Relaxed point defects in CuHgSeBr (Pmma)

Each is one defect in a periodic cell, named by the atoms that it adds and removes. Nearby atoms may have rearranged, and its site needn't be the most stable one. Unless it was free, the lattice is the bulk crystal's, which may come from another functional.

One Se vacancy (Br16Cu16Hg16Se15), relaxed in HSE06+D3(BJ):
63
Lattice="0 8.6136 9.358 0 8.6136 -9.358 -9.9069 -8.6136 0" pbc="T T T"
Se -4.938 6.421 -6.932
Se -0.002 10.804 -6.908
Se -4.933 2.11 -6.752
Se 0 6.497 -6.788
Cu -8.788 0.036 -6.723
Cu -5.967 4.272 -6.641
Hg -2.479 6.477 -6.551
Br -7.442 4.355 -4.687
Br -7.679 0.168 -4.543
Br -2.583 4.294 -4.476
Br -2.342 8.728 -4.477
Cu -4.589 0.22 -3.118
Cu -4.158 8.699 -2.894
Hg -7.51 -2.2 -2.57
Cu -4.143 4.259 -2.585
Se -5.499 2.285 -2.454
Hg -8.171 2.602 -2.492
Cu -1.187 4.112 -2.483
Hg -7.41 6.577 -2.52
Se -9.879 6.331 -2.376
Cu -1.508 8.113 -2.367
Se -4.935 6.546 -2.278
Cu -0.666 12.536 -2.335
Se -0.063 6.232 -2.217
Br -2.431 12.84 -0.488
Hg -9.877 2.294 -0.394
Br -2.641 4.267 -0.379
Br -2.539 0.008 -0.266
Br -2.326 8.785 -0.247
Hg -4.846 -2.029 -0.058
Hg -9.891 -6.49 -0.016
Hg -5.144 2.12 -0.021
Hg -5.084 10.651 0.122
Hg -0.037 15.076 0.098
Hg -4.947 6.603 0.218
Hg -0.034 6.347 0.255
Br -7.389 -4.306 0.539
Br -7.467 -0.081 0.476
Br -7.418 8.606 0.516
Br -7.322 4.476 0.583
Se 0 10.799 2.177
Se -4.962 2.138 2.471
Cu -8.89 0.075 2.599
Hg -2.486 2.209 2.578
Cu -8.928 4.301 2.609
Hg -2.433 10.803 2.641
Cu -8.861 -4.285 2.672
Cu -5.94 -0.044 2.691
Se -4.949 6.471 2.716
Se -0.007 6.496 2.724
Cu -5.975 4.285 2.789
Hg -2.476 6.454 3
Cu -5.798 8.615 3.335
Br -7.445 0.01 4.595
Br -7.542 4.301 4.641
Br -2.539 8.743 4.967
Br -2.175 4.067 5.061
Hg -7.488 2.151 6.677
Cu -3.969 4.379 6.673
Se -5.02 6.532 6.815
Se -0.06 10.613 6.883
Se -5.018 2.226 7.001
Cu -1.16 8.436 6.989

One interstitial H atom (Br12Cu12HHg12Se12, charge +1), loosely relaxed in r2SCAN:
49
Lattice="0 0 9.7352 10.0457 0 0 0 12.8454 0" pbc="T T T"
Hg 0.003 2.107 0.033
Hg 4.917 2.115 0.031
Hg 4.995 6.395 0.043
Hg 5.013 10.661 0.037
Hg 10.042 10.66 0.05
Hg 0.066 6.474 0.108
Br 2.453 4.237 0.561
Br 2.517 8.54 0.615
Br 2.485 12.834 0.554
Se 4.976 2.099 2.542
Se 10.024 2.113 2.539
Se 5.009 10.653 2.545
Se 4.995 6.38 2.552
Se 10.041 6.428 2.618
Se 0.007 10.687 2.564
Hg 7.499 2.079 2.699
Cu 3.95 4.246 2.738
Cu 0.976 4.264 2.725
Cu 1.061 12.835 2.73
Cu 3.962 12.787 2.732
Hg 7.518 6.405 2.78
Cu 3.951 8.521 2.81
Cu 1.072 8.564 2.825
Hg 7.53 10.658 2.784
Br 2.462 4.264 4.714
Br 2.51 12.789 4.71
Br 2.528 8.542 4.78
Br 7.5 4.18 5.031
Br 7.499 8.524 5.032
Br 7.451 12.826 4.99
Hg 2.614 2.141 6.712
H 9.63 3.244 6.865
Cu 5.999 4.268 7.014
Cu 8.574 4.778 7.027
Hg 2.55 6.407 6.963
Cu 6.093 8.559 7.017
Cu 8.888 8.573 7.006
Hg 2.508 10.681 7.008
Cu 8.78 12.66 6.972
Cu 6.085 12.802 7.015
Se 0.086 1.809 7.232
Se 5.079 2.106 7.263
Se 5.057 6.412 7.266
Se 0.044 6.524 7.328
Se 5.025 10.684 7.262
Se 10.034 10.659 7.268
Br 7.629 4.203 9.201
Br 7.524 8.526 9.202
Br 7.555 12.843 9.196

One interstitial H atom (Br12Cu12HHg12Se12, charge -1), loosely relaxed in r2SCAN:
49
Lattice="0 0 9.7352 10.0457 0 0 0 12.8454 0" pbc="T T T"
Hg 5.007 10.665 0.005
Br 2.64 0.024 0.381
Br 2.44 4.294 0.541
Br 2.516 8.54 0.575
Cu 4.008 0.018 2.521
Se 0.021 2.062 2.493
Se 5.027 2.206 2.497
Se 5.009 6.441 2.511
Se 10.043 6.445 2.496
Se 5.047 10.7 2.509
Se 0.043 10.835 2.46
Hg 7.55 2.181 2.72
Cu 0.989 4.241 2.683
Cu 3.934 4.32 2.707
Cu 3.957 8.578 2.736
Cu 0.949 8.65 2.74
Hg 7.576 10.762 2.744
Hg 7.529 6.419 2.778
Cu 0.54 0.088 3.705
Br 2.452 4.32 4.649
Br 2.886 0.109 4.666
Br 2.481 8.566 4.669
H -0.001 11.909 4.823
Br 7.575 4.314 5.047
Br 7.543 8.562 5.035
Br 7.148 0.107 5.054
Cu 9.488 0.069 5.951
Hg 2.528 6.415 6.935
Cu 9.159 8.625 6.88
Hg 2.508 2.19 6.966
Cu 9.056 4.231 6.992
Cu 6.122 4.326 7.017
Cu 6.096 8.589 6.994
Hg 2.475 10.766 6.959
Se 10.037 2.052 7.138
Cu 6.023 0.024 7.202
Se 5.025 2.217 7.234
Se 0.014 6.423 7.187
Se 5.046 6.447 7.217
Se 5.001 10.706 7.234
Se 10.005 10.825 7.177
Br 7.55 8.538 9.116
Br 7.626 4.281 9.159
Br 7.412 0.025 9.338
Hg 10.032 1.78 9.681
Hg 5.011 2.244 9.732
Hg 5.01 6.453 9.732
Hg 10.027 6.459 9.71
Hg 10.015 10.687 9.686

One interstitial H atom (Br12Cu12HHg12Se12, atomic moments summing to 0.8 μB), loosely relaxed in r2SCAN:
49
Lattice="0 0 9.7352 10.0457 0 0 0 12.8454 0" pbc="T T T"
Br 2.601 0.018 0.379
Br 2.431 4.273 0.549
Br 2.46 8.605 0.564
Cu 3.963 0.04 2.522
Se 10.035 2.079 2.504
Se 5.001 2.212 2.489
Se 4.986 6.442 2.497
Se 10.025 6.428 2.492
Se 4.988 10.711 2.499
Se 10.016 10.767 2.465
Hg 7.517 2.201 2.711
Cu 1.002 4.249 2.709
Cu 3.895 4.325 2.717
Cu 0.971 8.607 2.722
Cu 3.934 8.573 2.718
Hg 7.503 10.725 2.738
Hg 7.51 6.426 2.76
Cu 0.499 0.004 3.628
Br 2.748 0.111 4.618
Br 2.453 4.307 4.676
Br 2.465 8.587 4.664
H 10.036 11.928 4.829
Br 7.581 4.303 5.031
Br 7.554 8.581 5.025
Br 7.292 0.11 5.084
Cu 9.557 12.836 6.045
Hg 2.543 6.43 6.936
Cu 9.088 8.592 6.924
Hg 2.531 2.194 6.978
Cu 9.055 4.24 6.982
Cu 6.149 4.327 7.007
Cu 6.121 8.581 7.004
Hg 2.547 10.722 6.964
Cu 6.091 0.04 7.192
Se 0.014 2.067 7.169
Se 5.045 2.211 7.22
Se 0.025 6.419 7.188
Se 5.066 6.45 7.214
Se 5.06 10.715 7.22
Se 0.034 10.753 7.198
Br 7.609 8.607 9.126
Br 7.625 4.269 9.15
Br 7.455 0.023 9.326
Hg 10.039 1.82 9.704
Hg 5.01 2.23 9.722
Hg 10.038 6.44 9.709
Hg 5.016 6.452 9.724
Hg 5.013 10.684 9.727
Hg 10.023 10.861 9.699
